Relaxed surfaces of MgSc5N6 (C2/m)

Miller indices refer to the conventional cell with roughly a = 5.5 Å, b = 9.6 Å, c = 5.5 Å, beta = 109.5°. A slab's termination, or an adsorbate's site, needn't be the most stable one. Unless it was free, the lattice is the bulk crystal's, which may come from another functional.

A (131) slab with N added as an adsorbate (4 Mg, 25 N and 20 Sc atoms), relaxed in RPBE with the first 24 atoms held:
49
Lattice="7.1701 0 0 -2.8695 8.6131 0 0 0 21.7794" pbc="T T F"
N 6.449 2.156 6.206
N 2.126 0.772 6.269
Sc 4.32 1.418 6.297
Sc 1.42 2.865 6.306
N 3.608 3.581 6.274
Sc -1.423 4.319 6.295
N 0.731 4.963 6.274
Sc 2.855 5.759 6.283
N 4.973 6.434 6.26
Mg -0.002 7.173 6.338
N 2.204 7.925 6.276
Sc -2.853 8.605 6.291
N 2.858 5.745 8.44
Sc 2.152 0.71 8.507
N 4.281 1.416 8.464
Mg -0.713 2.149 8.495
N 1.472 2.893 8.492
Sc 3.595 3.59 8.516
N -1.448 4.346 8.482
Sc 0.726 5.028 8.525
Sc -2.15 6.457 8.513
Sc 2.152 7.891 8.515
N -2.851 8.565 8.479
N 0.018 7.166 8.564
Sc 4.325 1.432 10.589
Sc 7.151 0.016 10.683
Sc 1.476 2.855 10.731
Sc -1.419 4.287 10.728
Mg 2.877 5.748 10.726
Sc -0.003 7.195 10.74
N 2.158 0.726 10.781
N 3.621 3.514 10.847
N 0.69 4.992 10.813
N 2.149 7.972 10.841
N 6.448 2.137 10.903
N -2.131 6.503 10.873
Sc 0.72 5.041 12.936
Mg 2.043 0.633 12.953
Sc -0.549 2.314 13.012
Sc 3.519 3.775 12.975
N 5.74 4.287 13.042
Sc -2.082 6.405 12.976
N 0.061 7.153 13.031
Sc 2.109 7.699 12.968
N 1.516 2.866 13.061
N 2.89 5.725 13.065
N 4.306 8.583 13.267
N 5.337 0.925 14.306
N 6.482 0.332 14.465

A (131) slab with N added as an adsorbate (4 Mg, 25 N and 20 Sc atoms), relaxed in RPBE with the first 24 atoms held:
49
Lattice="7.1701 0 0 -2.8695 8.6131 0 0 0 21.7794" pbc="T T F"
N 6.449 2.156 6.206
N 2.126 0.772 6.269
Sc 4.32 1.418 6.297
Sc 1.42 2.865 6.306
N 3.608 3.581 6.274
Sc -1.423 4.319 6.295
N 0.731 4.963 6.274
Sc 2.855 5.759 6.283
N 4.973 6.434 6.26
Mg -0.002 7.173 6.338
N 2.204 7.925 6.276
Sc -2.853 8.605 6.291
N 2.858 5.745 8.44
Sc 2.152 0.71 8.507
N 4.281 1.416 8.464
Mg -0.713 2.149 8.495
N 1.472 2.893 8.492
Sc 3.595 3.59 8.516
N -1.448 4.346 8.482
Sc 0.726 5.028 8.525
Sc -2.15 6.457 8.513
Sc 2.152 7.891 8.515
N -2.851 8.565 8.479
N 0.018 7.166 8.564
Mg 2.87 5.746 10.597
Sc 4.314 1.431 10.672
Sc 1.431 2.861 10.726
Sc 5.7 4.313 10.738
Sc 0.035 7.187 10.734
Sc -2.847 8.606 10.748
N 2.145 0.722 10.753
N 3.61 3.56 10.85
N -0.683 2.146 10.882
N 0.701 5.003 10.852
N -2.143 6.477 10.901
N 2.138 7.922 10.855
Mg 2.145 0.764 12.947
N 4.344 1.452 13.019
Sc -0.639 2.094 12.985
Sc 3.642 3.359 12.97
Sc 0.514 4.913 12.96
Sc -1.924 6.606 13.027
Sc 2.067 8.112 12.972
N 1.462 2.989 13.104
N 5.651 4.341 13.081
N 0.108 7.089 13.11
N 4.22 8.54 13.103
N 4.767 6.401 15.877
N 4.688 6.379 16.981

A (131) slab (4 Mg, 24 N and 20 Sc atoms), relaxed in RPBE with the first 24 atoms held:
48
Lattice="7.1701 0 0 -2.8695 8.6131 0 0 0 21.7794" pbc="T T F"
N 6.449 2.156 6.206
N 2.126 0.772 6.269
Sc 4.32 1.418 6.297
Sc 1.42 2.865 6.306
N 3.608 3.581 6.274
Sc -1.423 4.319 6.295
N 0.731 4.963 6.274
Sc 2.855 5.759 6.283
N 4.973 6.434 6.26
Mg -0.002 7.173 6.338
N 2.204 7.925 6.276
Sc -2.853 8.605 6.291
N 2.858 5.745 8.44
Sc 2.152 0.71 8.507
N 4.281 1.416 8.464
Mg -0.713 2.149 8.495
N 1.472 2.893 8.492
Sc 3.595 3.59 8.516
N -1.448 4.346 8.482
Sc 0.726 5.028 8.525
Sc -2.15 6.457 8.513
Sc 2.152 7.891 8.515
N -2.851 8.565 8.479
N 0.018 7.166 8.564
N 2.141 0.723 10.715
Sc 0.007 -0.001 10.763
Sc 4.311 1.433 10.766
N -0.698 2.144 10.84
Sc 1.433 2.863 10.754
N 3.607 3.543 10.797
Sc 5.734 4.3 10.762
N 0.687 4.997 10.786
Mg 2.873 5.741 10.785
N -2.121 6.475 10.816
Sc 0.008 7.18 10.773
N 2.141 7.938 10.8
Mg 2.161 0.716 12.942
N 4.359 1.456 13.021
Sc -0.693 2.131 12.996
N 1.429 2.928 13.007
Sc 3.582 3.57 12.984
N 5.721 4.31 13.006
Sc 0.74 5.024 12.973
Sc 5.009 6.472 12.982
N 0.034 7.118 13.011
Sc 2.143 7.898 12.989
N 4.255 8.578 13.004
N 2.882 5.735 13.076

A (10-1) slab with N2 beyond the crystal's formula (5 Mg, 32 N and 25 Sc atoms), relaxed in r2SCAN:
62
Lattice="6.34 0 0 0 9.514 0 0 0 28.3435" pbc="T T F"
N 4.302 5.188 8.264
N 5.108 4.423 8.566
N 1.589 1.587 9.708
N 4.788 1.651 9.698
Sc 3.084 2.998 9.735
N 1.597 4.762 9.673
Sc 3.045 6.547 9.717
N 1.536 7.926 9.706
N 4.777 7.867 9.694
Sc 6.307 9.513 9.734
Mg 3.164 0.014 9.793
Sc 0.112 3.032 9.752
Sc 0.077 6.472 9.755
N 6.338 0.002 11.845
N 3.181 3.164 11.837
N 3.169 6.356 11.842
Sc 4.76 1.593 11.94
N 0.007 3.169 11.878
Sc 1.599 4.76 11.894
N 6.333 6.339 11.862
Sc 4.744 7.92 11.936
Sc 1.59 1.548 11.993
Sc 1.576 7.967 11.994
N 3.163 9.513 11.987
Mg 4.764 4.754 12.121
N 1.597 4.757 14.103
Mg 0.005 0 14.172
Sc 3.175 0 14.172
N 1.603 1.631 14.177
N 4.754 1.63 14.169
Sc 0.01 3.169 14.168
Sc 3.179 3.182 14.176
N 4.753 4.757 14.241
Sc 0 6.345 14.175
Sc 3.172 6.332 14.167
N 1.597 7.884 14.174
N 4.747 7.883 14.167
Mg 1.586 4.76 16.223
Sc 4.775 1.547 16.349
N 3.188 0.001 16.356
Sc 1.606 1.594 16.407
Sc 4.752 4.754 16.45
Sc 1.591 7.921 16.404
Sc 4.761 7.966 16.351
N 0.017 3.175 16.482
N 3.181 3.158 16.502
N 0.004 6.345 16.466
N 3.17 6.35 16.507
N 0.013 9.512 16.498
Sc 0.043 0.001 18.609
N 1.574 1.647 18.649
N 4.815 1.588 18.638
Sc 3.305 2.967 18.626
Sc 6.273 3.042 18.588
Sc 3.267 6.516 18.609
Sc 6.238 6.482 18.592
N 1.563 7.863 18.645
N 4.761 7.927 18.636
Mg 3.187 9.5 18.551
N 4.753 4.752 18.67
N 1.242 5.091 19.778
N 2.048 4.326 20.079
